Relaxed surfaces of ZnGeGa2P4 (I-42m)

Miller indices refer to the conventional cell with roughly a = 5.5 Å, c = 21.6 Å. A slab's termination, or an adsorbate's site, needn't be the most stable one. Unless it was free, the lattice is the bulk crystal's, which may come from another functional.

A (110) slab (12 Ga, 6 Ge, 24 P and 6 Zn atoms), relaxed in r2SCAN with the first 16 atoms held:
48
Lattice="7.7075 0 0 -3.8538 10.8041 0 0 0 23.6104" pbc="T T F"
P 3.854 4.043 10.824
P 3.854 9.439 10.837
Ga 1.927 0 10.86
Ga 5.781 0 10.86
P 0 4.043 10.896
Ga -1.927 5.402 10.86
Ga 1.927 5.402 10.86
P 0 9.439 10.883
P 1.95 1.365 12.787
P 5.757 1.365 12.787
Ge 0 2.67 12.787
Zn 3.854 2.746 12.787
P -1.963 6.761 12.787
P 1.963 6.761 12.787
Zn 0 8.058 12.787
Ge 3.854 8.134 12.787
P 0 3.913 6.65
P 3.854 9.375 6.732
P 3.854 3.907 6.941
P 0 9.258 6.889
Ga 1.825 5.032 7.411
Ga 5.882 5.032 7.411
Ga -1.957 10.449 7.411
Ga 1.957 10.449 7.411
Zn 0 2.825 8.811
Zn 3.854 8.168 8.805
P 1.891 1.396 8.936
P 5.816 1.396 8.936
Ge 3.854 2.67 8.912
P -1.929 6.784 8.934
P 1.929 6.784 8.934
Ge 0 8.102 8.921
P 0 4.058 14.663
P 0 9.483 14.672
P 3.854 9.451 14.741
Ga 1.911 0.026 14.764
Ga 5.796 0.026 14.764
P 3.854 4.08 14.772
Ga -1.916 5.428 14.764
Ga 1.916 5.428 14.764
Ge 3.854 2.302 16.211
Ge 0 7.755 16.177
Zn 0 2.373 16.252
Zn 3.854 7.702 16.253
P 1.956 1.229 16.818
P 5.751 1.229 16.818
P -1.856 6.63 16.81
P 1.856 6.63 16.81

A (104) slab (24 Ga, 12 Ge, 48 P and 12 Zn atoms), relaxed in r2SCAN:
96
Lattice="5.45 0 0 0 30.6946 0 0 0 23.5955" pbc="T T F"
P 4.075 15.233 6.721
P 4.076 3.671 6.751
P 4.074 7.434 6.825
P 3.956 11.301 6.776
P 3.983 19.092 6.84
P 3.973 22.975 6.768
P 4.111 26.788 6.808
P 4.021 30.499 6.888
Zn 5.155 13.287 7.252
Ge 5.153 5.53 7.447
Ga 5.167 9.461 7.407
Ga 5.151 17.162 7.364
Zn 5.15 21.044 7.375
Ga 5.149 1.743 7.485
Ga 5.154 24.77 7.468
Ge 5.178 28.591 7.533
Ga 2.851 15.233 8.703
Ga 2.757 7.526 8.825
Ge 2.823 11.419 8.791
P 1.444 13.294 8.786
Ge 2.816 19.06 8.828
Ga 2.886 22.863 8.848
Zn 2.828 3.688 8.851
P 1.43 5.579 8.936
P 1.482 9.47 8.885
P 1.458 17.138 8.89
P 1.467 20.971 8.909
Zn 2.835 26.676 8.906
Ga 2.776 30.526 8.946
P 1.455 1.787 8.996
P 1.456 24.787 9.004
P 1.456 28.593 9.043
P 4.189 11.344 10.726
Ga 0.097 13.32 10.746
P 4.164 15.219 10.72
P 4.18 3.642 10.813
P 4.128 7.492 10.772
Zn 0.06 9.418 10.78
Zn 0.09 17.15 10.823
P 4.141 19.054 10.789
Ge 0.068 1.723 10.915
Ga 0.056 5.587 10.895
Ga 0.106 20.952 10.854
P 4.186 22.894 10.858
P 4.147 26.683 10.881
P 4.142 30.528 10.899
Ge 0.116 24.78 10.952
Ga 0.066 28.574 10.997
Ga 2.791 11.39 12.599
Ge 2.841 15.184 12.643
Ga 2.781 3.682 12.7
Ge 2.794 7.546 12.68
P 1.417 9.436 12.696
P 1.422 13.281 12.714
P 1.461 17.07 12.738
Ga 2.831 19.013 12.741
P 1.403 1.778 12.823
P 1.455 5.628 12.782
P 1.416 20.911 12.806
Zn 2.815 22.814 12.773
Ga 2.822 26.645 12.849
Zn 2.785 30.546 12.816
P 1.439 24.745 12.876
P 1.464 28.621 12.869
P 4.18 7.483 14.599
Ga 0.051 9.439 14.649
P 4.181 11.372 14.552
P 4.181 15.177 14.591
P 4.155 3.691 14.659
Zn 0.103 5.582 14.744
Zn 0.11 13.288 14.69
Ga 0.161 17.101 14.748
P 4.192 18.993 14.687
P 4.183 22.826 14.705
P 4.207 30.495 14.711
Ga 0.032 1.744 14.77
Ge 0.091 20.904 14.767
P 4.169 26.67 14.81
Ge 0.098 28.546 14.805
Ga 0.126 24.731 14.893
Ge 2.428 3.74 16.149
Ga 2.424 7.527 16.11
Ge 2.453 11.373 16.062
Ga 2.429 15.194 16.127
Zn 2.425 18.92 16.221
Ga 2.426 22.802 16.232
Ga 2.442 30.504 16.189
Zn 2.43 26.677 16.344
P 1.296 9.465 16.707
P 1.349 1.835 16.77
P 1.351 5.598 16.844
P 1.386 13.176 16.787
P 1.248 16.989 16.827
P 1.258 20.872 16.755
P 1.231 28.664 16.82
P 1.349 24.731 16.875

A (105) slab (16 Ga, 8 Ge, 32 P and 8 Zn atoms), relaxed in r2SCAN with the first 24 atoms held:
64
Lattice="5.45 0 0 -2.725 17.3888 0 0 0 27.2397" pbc="T T F"
Ge 0 8.372 11.154
P -1.337 10.273 11.399
Ga 0 12.204 11.602
P -1.388 14.096 11.836
Zn 0 15.99 11.99
P 1.379 0.514 12.235
Ga 2.725 2.442 12.448
P 1.379 4.371 12.661
Zn 2.725 6.284 12.907
P 1.337 8.177 13.061
Ga 2.725 10.069 13.295
P 1.388 12.001 13.497
Ge 2.725 13.902 13.742
P 1.346 15.793 13.908
Ga 0 0.307 14.141
P 4.071 2.21 14.375
Ge 0 4.101 14.54
P 4.113 6.002 14.786
Ga 0 7.934 14.988
P -1.388 9.826 15.222
Zn 0 11.72 15.376
P -1.346 13.632 15.621
Ga 0 15.561 15.835
P 1.379 0.101 16.048
P 3.997 6.938 6.988
P -1.435 10.794 7.323
Ge -0.633 4.799 7.477
Ga -0.339 8.797 7.776
P -1.445 14.493 7.85
P 1.133 0.898 8.241
Ge -0.328 12.54 8.207
Ga -0.332 16.392 8.65
P 1.354 4.792 8.766
Zn 2.427 2.709 8.866
Ga 2.715 6.694 8.995
P 1.411 8.645 9.281
Zn 2.799 10.537 9.447
P 1.392 12.416 9.684
Ga 2.732 14.345 9.892
P 1.423 16.271 10.123
Ge 0.043 0.806 10.305
P 4.083 2.678 10.493
Ga 0.019 4.599 10.757
P 4.058 6.491 10.956
Zn 2.763 1.997 16.291
P 1.366 3.898 16.356
Ga 2.714 5.764 16.659
P 1.294 7.661 16.965
Ge 2.67 9.602 17.18
P 1.364 11.544 17.292
Ga 2.776 13.454 17.641
P 1.394 15.379 17.78
Ge -2.644 17.25 17.999
P 4.327 1.826 18.085
Ga 0.167 3.813 18.359
Zn -0.556 7.507 18.562
P 3.764 5.265 18.715
Ga -0.407 11.42 18.816
P 3.809 9.45 19.183
Zn -0.334 15.311 19.329
Ga 2.513 1.844 19.487
P -1.45 13.29 19.619
P 2.087 4.144 19.883
P -1.437 17.288 19.979

A (103) slab (24 Ga, 12 Ge, 48 P and 12 Zn atoms), relaxed in r2SCAN with the first 34 atoms held:
96
Lattice="10.9001 0 0 -2.725 13.5484 0 0 0 26.9783" pbc="T T F"
P 4.104 0.277 11.316
P 9.554 0.277 11.316
Ga 2.725 11.904 11.592
Ga 8.175 11.904 11.592
P 1.379 9.983 11.868
P 6.829 9.983 11.868
Zn 2.725 8.07 12.108
Zn 8.175 8.07 12.108
P 1.337 6.198 12.432
P 6.787 6.198 12.432
Ga 2.725 4.308 12.678
Ga 8.175 4.308 12.678
P 1.388 2.387 12.965
P 6.838 2.387 12.965
Ge 2.725 0.485 13.203
Ge 8.175 0.485 13.203
P -1.379 12.161 13.515
P 4.071 12.161 13.515
Ga 0 10.26 13.765
Ga 5.45 10.26 13.765
P -1.379 8.359 14.014
P 4.071 8.359 14.014
Ge 0 6.486 14.327
Ge 5.45 6.486 14.327
P 4.113 4.585 14.564
P 9.563 4.585 14.564
Ga 0 2.664 14.851
Ga 5.45 2.664 14.851
P 4.062 0.773 15.098
P 9.512 0.773 15.098
Zn 2.725 12.45 15.422
Zn 8.175 12.45 15.422
P 1.379 10.537 15.662
P 6.829 10.537 15.662
P -0.552 4.226 7.339
P 6.761 13.537 7.301
P 1.247 13.354 7.372
Ga -0.19 1.881 7.795
P 1.088 9.463 7.883
P 6.607 9.562 7.927
Ga 4.912 1.791 7.988
Zn 2.377 11.446 8.115
Zn 7.787 11.601 8.1
P 6.79 5.723 8.433
P 1.221 5.217 8.529
Ga 2.264 7.601 8.597
Ga 7.832 7.775 8.728
Ge 2.986 3.49 8.833
Ge 8.367 4.071 8.885
P 6.95 2.115 9.079
Ga 8.241 0.089 9.289
P 1.483 1.815 9.347
Ga 0.049 13.421 9.383
P 4.096 11.713 9.64
P -1.379 11.595 9.659
Ge 0.016 9.74 9.937
Ge 5.435 9.799 9.904
P 4.064 7.811 10.149
P -1.284 7.818 10.211
Ga 5.495 5.921 10.434
Ga 0.019 5.854 10.55
P 4.083 4.084 10.796
P 9.536 4.037 10.857
Zn 0.004 2.158 11.126
Zn 5.511 2.205 11.056
Ga 2.719 8.633 15.919
Ga 8.2 8.606 15.96
P 1.395 6.695 16.12
P 6.867 6.657 16.221
Zn 8.203 4.696 16.541
Zn 2.771 4.836 16.474
P 1.403 2.902 16.773
P 6.638 2.963 16.854
Ga 8.075 1.114 17.013
Ga 2.801 1.003 17.11
P -1.28 12.603 17.287
P 4.097 12.683 17.33
Ge 5.48 10.827 17.549
Ge 0.056 10.664 17.606
Ga 5.113 6.936 17.701
P 4.114 8.989 17.844
P -1.196 8.672 17.855
Ge -0.341 3.148 18.232
Ga 0.282 6.619 18.178
P 9.479 5.049 18.597
P 3.722 5.393 18.585
Ga 7.847 12.934 18.708
Ga 2.313 12.79 18.844
P 9.408 1.355 19.024
P 3.965 1.271 19.117
Ge 5.497 3.16 19.056
Zn 8.203 9.741 19.107
Zn 2.357 8.842 19.358
P 1.178 10.873 19.61
P 6.579 11.175 19.604
P 2.102 6.542 19.737
